Relaxed structures: Cu3Au(111) on Al2O3(100) (β-gallia structure)

The metal film is strained to fit the substrate, and the learned potential PET-MAD placed it. DFT then relaxed the substrate's upper half and the film's two nearest planes, with the rest of the film rigid.

The substrate's slab alone (24 Al and 36 O atoms), relaxed in r2SCAN+rVV10:
60
Lattice="0 5.6114 0 -8.7145 0 0 0 0 29.6849" pbc="T T F"
O -5.81 0.238 5.529
O -2.905 0.238 5.529
O 0 0.238 5.529
O -5.81 2.686 5.5
O -2.905 2.686 5.5
O 0 2.686 5.5
Al -7.262 1.467 5.748
Al -4.357 1.467 5.748
Al -1.452 1.467 5.748
Al -5.81 4.261 6.349
Al -2.905 4.261 6.349
Al 0 4.261 6.349
O -7.262 4.24 7.364
O -4.357 4.24 7.364
O -1.453 4.24 7.364
O -7.262 1.496 7.562
O -4.357 1.496 7.562
O -1.453 1.496 7.562
Al -5.81 1.459 8.522
Al -2.905 1.459 8.522
Al 0 1.459 8.522
Al -7.262 4.338 9.262
Al -4.357 4.338 9.262
Al -1.452 4.338 9.262
O -5.81 5.516 9.298
O -2.905 5.516 9.298
O 0 5.516 9.298
O -5.81 2.982 9.436
O -2.905 2.982 9.436
O 0 2.982 9.436
O -7.262 4.164 11.191
O -4.357 4.164 11.191
O -1.453 4.164 11.191
O -7.263 1.654 11.305
O -4.358 1.654 11.305
O -1.453 1.654 11.305
Al -5.81 2.824 11.384
Al -2.905 2.824 11.384
Al -0.001 2.824 11.384
Al -7.262 0.095 12.082
Al -4.357 0.095 12.082
Al -1.452 0.095 12.082
O -5.809 0.058 13.048
O -2.905 0.058 13.048
O 0 0.058 13.048
O -5.81 2.916 13.268
O -2.905 2.916 13.268
O -0.001 2.916 13.268
Al -7.263 2.897 14.28
Al -4.358 2.897 14.28
Al -1.453 2.897 14.28
Al -5.81 0.082 14.865
Al -2.905 0.082 14.865
Al 0 0.082 14.865
O -7.262 1.308 15.093
O -4.357 1.308 15.093
O -1.453 1.308 15.093
O -7.262 4.475 15.118
O -4.357 4.475 15.118
O -1.453 4.475 15.118

The strained film alone (8 Au and 24 Cu atoms), relaxed in r2SCAN+rVV10:
32
Lattice="0 5.6114 0 -8.7145 0 0 0 0 29.6849" pbc="T T F"
Au -0.645 0.768 17.391
Au -5.003 3.573 17.391
Cu -5.008 0.768 17.484
Cu -2.874 2.076 17.476
Cu -7.231 2.266 17.476
Cu -0.651 3.573 17.484
Cu -7.231 4.881 17.476
Cu -2.874 5.071 17.476
Au -6.609 0.768 19.538
Cu -4.423 2.169 19.545
Cu -0.065 2.172 19.545
Au -2.252 3.573 19.538
Cu -4.422 4.977 19.545
Cu -0.065 4.975 19.545
Cu -2.217 0.768 19.557
Cu -6.574 3.573 19.557
Cu -8.161 0.769 21.649
Au -3.803 0.769 21.649
Cu -5.982 2.171 21.649
Cu -1.625 2.171 21.649
Au -8.161 3.574 21.649
Cu -3.803 3.574 21.649
Cu -5.982 4.977 21.649
Cu -1.625 4.977 21.649
Cu -5.256 0.769 23.794
Au -0.899 0.769 23.794
Cu -7.434 2.171 23.794
Cu -3.077 2.171 23.794
Au -5.256 3.574 23.794
Cu -0.899 3.574 23.794
Cu -7.434 4.977 23.794
Cu -3.077 4.977 23.794
